Relaxed structures: TiP2O6F2

Biaxial strain was applied to TiP2O6F2 in the (0001) plane. Positive strain is tensile. Indices refer to the conventional cell of the ordered crystal (P-3m1). The atoms and the rest of the lattice relaxed, so that the only stress is the imposed one.

TiP2O6F2 (P-3m1), relaxed in optB88-vdW (SIESTA) (doubtful: it relaxed to a cell whose proportions differ from the given one's by over 8%):
{"group": "P-3m1", "cell": {"a": 5.298, "c": 5.532}, "sites": [["F", "2d", "1/3", "2/3", 0.5598], ["O", "6i", 0.1718, 0.3437, 0.2036], ["P", "2d", "1/3", "2/3", 0.2728], ["Ti", "1a", 0, 0, 0]]}

TiP2O6F2 (P-3m1), -1.5% biaxial strain in the (0001) plane, relaxed in HSE06+D3 (VASP) (doubtful: two programs disagree under rVV10):
{"group": "P-3m1", "cell": {"a": 5.139, "c": 6.149}, "sites": [["F", "2d", "1/3", "2/3", 0.5024], ["O", "6i", 0.1718, 0.3436, 0.1855], ["P", "2d", "1/3", "2/3", 0.2518], ["Ti", "1a", 0, 0, 0]]}

TiP2O6F2 (P-3m1), -1.5% biaxial strain in the (0001) plane, relaxed in rVV10 (our DFT code) (doubtful: two programs disagree under rVV10):
{"group": "P-3m1", "cell": {"a": 5.217, "c": 6.012}, "sites": [["F", "2d", "1/3", "2/3", 0.5225], ["O", "6i", 0.1713, 0.3426, 0.1931], ["P", "2d", "1/3", "2/3", 0.2607], ["Ti", "1a", 0, 0, 0]]}

TiP2O6F2 (P-3m1), -1.5% biaxial strain in the (0001) plane, relaxed in r2SCAN+D3(BJ) (our DFT code) (doubtful: two programs disagree under rVV10):
{"group": "P-3m1", "cell": {"a": 5.158, "c": 5.981}, "sites": [["F", "2d", "1/3", "2/3", 0.5179], ["O", "6i", 0.1716, 0.3431, 0.1917], ["P", "2d", "1/3", "2/3", 0.2596], ["Ti", "1a", 0, 0, 0]]}

TiP2O6F2 (P-3m1), -1.5% biaxial strain in the (0001) plane, relaxed in optB88-vdW (SIESTA) (doubtful: it relaxed to a cell whose proportions differ from the given one's by over 8%):
{"group": "P-3m1", "cell": {"a": 5.219, "c": 5.71}, "sites": [["F", "2d", "1/3", "2/3", 0.5492], ["O", "6i", 0.1704, 0.3408, 0.2022], ["P", "2d", "1/3", "2/3", 0.2714], ["Ti", "1a", 0, 0, 0]]}

TiP2O6F2 (P-3m1), -0.75% biaxial strain in the (0001) plane, relaxed in HSE06+D3 (VASP) (doubtful: two programs disagree under rVV10):
{"group": "P-3m1", "cell": {"a": 5.178, "c": 6.089}, "sites": [["F", "2d", "1/3", "2/3", 0.5043], ["O", "6i", 0.1725, 0.3451, 0.185], ["P", "2d", "1/3", "2/3", 0.2512], ["Ti", "1a", 0, 0, 0]]}

TiP2O6F2 (P-3m1), -0.75% biaxial strain in the (0001) plane, relaxed in rVV10 (our DFT code) (doubtful: two programs disagree under rVV10):
{"group": "P-3m1", "cell": {"a": 5.257, "c": 5.943}, "sites": [["F", "2d", "1/3", "2/3", 0.5254], ["O", "6i", 0.172, 0.3441, 0.193], ["P", "2d", "1/3", "2/3", 0.2605], ["Ti", "1a", 0, 0, 0]]}

TiP2O6F2 (P-3m1), -0.75% biaxial strain in the (0001) plane, relaxed in r2SCAN+D3(BJ) (our DFT code) (doubtful: two programs disagree under rVV10):
{"group": "P-3m1", "cell": {"a": 5.198, "c": 5.917}, "sites": [["F", "2d", "1/3", "2/3", 0.5204], ["O", "6i", 0.1723, 0.3446, 0.1914], ["P", "2d", "1/3", "2/3", 0.2591], ["Ti", "1a", 0, 0, 0]]}

TiP2O6F2 (P-3m1), -0.75% biaxial strain in the (0001) plane, relaxed in optB88-vdW (SIESTA) (doubtful: it relaxed to a cell whose proportions differ from the given one's by over 8%):
{"group": "P-3m1", "cell": {"a": 5.259, "c": 5.611}, "sites": [["F", "2d", "1/3", "2/3", 0.5553], ["O", "6i", 0.1711, 0.3422, 0.2032], ["P", "2d", "1/3", "2/3", 0.2725], ["Ti", "1a", 0, 0, 0]]}

TiP2O6F2 (P-3m1), +0.75% biaxial strain in the (0001) plane, relaxed in HSE06+D3 (VASP) (doubtful: two programs disagree under rVV10):
{"group": "P-3m1", "cell": {"a": 5.256, "c": 5.966}, "sites": [["F", "2d", "1/3", "2/3", 0.5085], ["O", "6i", 0.174, 0.348, 0.1842], ["P", "2d", "1/3", "2/3", 0.2501], ["Ti", "1a", 0, 0, 0]]}

TiP2O6F2 (P-3m1), +0.75% biaxial strain in the (0001) plane, relaxed in rVV10 (our DFT code) (doubtful: two programs disagree under rVV10):
{"group": "P-3m1", "cell": {"a": 5.336, "c": 5.802}, "sites": [["F", "2d", "1/3", "2/3", 0.5319], ["O", "6i", 0.1735, 0.347, 0.1929], ["P", "2d", "1/3", "2/3", 0.2603], ["Ti", "1a", 0, 0, 0]]}

TiP2O6F2 (P-3m1), +0.75% biaxial strain in the (0001) plane, relaxed in r2SCAN+D3(BJ) (our DFT code) (doubtful: two programs disagree under rVV10):
{"group": "P-3m1", "cell": {"a": 5.276, "c": 5.783}, "sites": [["F", "2d", "1/3", "2/3", 0.5261], ["O", "6i", 0.1738, 0.3476, 0.191], ["P", "2d", "1/3", "2/3", 0.2586], ["Ti", "1a", 0, 0, 0]]}

TiP2O6F2 (P-3m1), +0.75% biaxial strain in the (0001) plane, relaxed in optB88-vdW (SIESTA) (doubtful: it relaxed to a cell whose proportions differ from the given one's by over 8%):
{"group": "P-3m1", "cell": {"a": 5.338, "c": 5.436}, "sites": [["F", "2d", "1/3", "2/3", 0.5661], ["O", "6i", 0.1726, 0.3451, 0.2045], ["P", "2d", "1/3", "2/3", 0.2739], ["Ti", "1a", 0, 0, 0]]}

TiP2O6F2 (P-3m1), +1.5% biaxial strain in the (0001) plane, relaxed in HSE06+D3 (VASP) (doubtful: two programs disagree under rVV10):
{"group": "P-3m1", "cell": {"a": 5.296, "c": 5.902}, "sites": [["F", "2d", "1/3", "2/3", 0.511], ["O", "6i", 0.1747, 0.3495, 0.1838], ["P", "2d", "1/3", "2/3", 0.2497], ["Ti", "1a", 0, 0, 0]]}

TiP2O6F2 (P-3m1), +1.5% biaxial strain in the (0001) plane, relaxed in rVV10 (our DFT code) (doubtful: two programs disagree under rVV10):
{"group": "P-3m1", "cell": {"a": 5.376, "c": 5.729}, "sites": [["F", "2d", "1/3", "2/3", 0.5355], ["O", "6i", 0.1742, 0.3485, 0.193], ["P", "2d", "1/3", "2/3", 0.2604], ["Ti", "1a", 0, 0, 0]]}

TiP2O6F2 (P-3m1), +1.5% biaxial strain in the (0001) plane, relaxed in r2SCAN+D3(BJ) (our DFT code) (doubtful: two programs disagree under rVV10):
{"group": "P-3m1", "cell": {"a": 5.316, "c": 5.713}, "sites": [["F", "2d", "1/3", "2/3", 0.5293], ["O", "6i", 0.1745, 0.349, 0.1909], ["P", "2d", "1/3", "2/3", 0.2585], ["Ti", "1a", 0, 0, 0]]}

TiP2O6F2 (P-3m1), +1.5% biaxial strain in the (0001) plane, relaxed in optB88-vdW (SIESTA) (doubtful: it relaxed to a cell whose proportions differ from the given one's by over 8%):
{"group": "P-3m1", "cell": {"a": 5.378, "c": 5.352}, "sites": [["F", "2d", "1/3", "2/3", 0.5715], ["O", "6i", 0.1733, 0.3466, 0.2051], ["P", "2d", "1/3", "2/3", 0.2746], ["Ti", "1a", 0, 0, 0]]}

TiP2O6F2 (P-3m1), +1.5% biaxial strain in the (0001) plane, other dimensions held, relaxed in HSE06+D3 (VASP) (doubtful: two programs disagree under rVV10):
{"group": "P-3m1", "cell": {"a": 5.296, "c": 6.017}, "sites": [["F", "2d", "1/3", "2/3", 0.502], ["O", "6i", 0.1747, 0.3495, 0.1807], ["P", "2d", "1/3", "2/3", 0.2456], ["Ti", "1a", 0, 0, 0]]}

TiP2O6F2 (P-3m1), +1.5% biaxial strain in the (0001) plane, other dimensions held, relaxed in rVV10 (our DFT code) (doubtful: two programs disagree under rVV10):
{"group": "P-3m1", "cell": {"a": 5.376, "c": 5.874}, "sites": [["F", "2d", "1/3", "2/3", 0.5232], ["O", "6i", 0.1742, 0.3485, 0.1887], ["P", "2d", "1/3", "2/3", 0.2549], ["Ti", "1a", 0, 0, 0]]}

TiP2O6F2 (P-3m1), +1.5% biaxial strain in the (0001) plane, other dimensions held, relaxed in r2SCAN+D3(BJ) (our DFT code) (doubtful: two programs disagree under rVV10):
{"group": "P-3m1", "cell": {"a": 5.316, "c": 5.852}, "sites": [["F", "2d", "1/3", "2/3", 0.5176], ["O", "6i", 0.1745, 0.349, 0.1868], ["P", "2d", "1/3", "2/3", 0.2532], ["Ti", "1a", 0, 0, 0]]}

TiP2O6F2 (P-3m1), +1.5% biaxial strain in the (0001) plane, other dimensions held, relaxed in optB88-vdW (SIESTA) (doubtful: it relaxed to a cell whose proportions differ from the given one's by over 8%):
{"group": "P-3m1", "cell": {"a": 5.378, "c": 5.531}, "sites": [["F", "2d", "1/3", "2/3", 0.5549], ["O", "6i", 0.1732, 0.3465, 0.1994], ["P", "2d", "1/3", "2/3", 0.2674], ["Ti", "1a", 0, 0, 0]]}
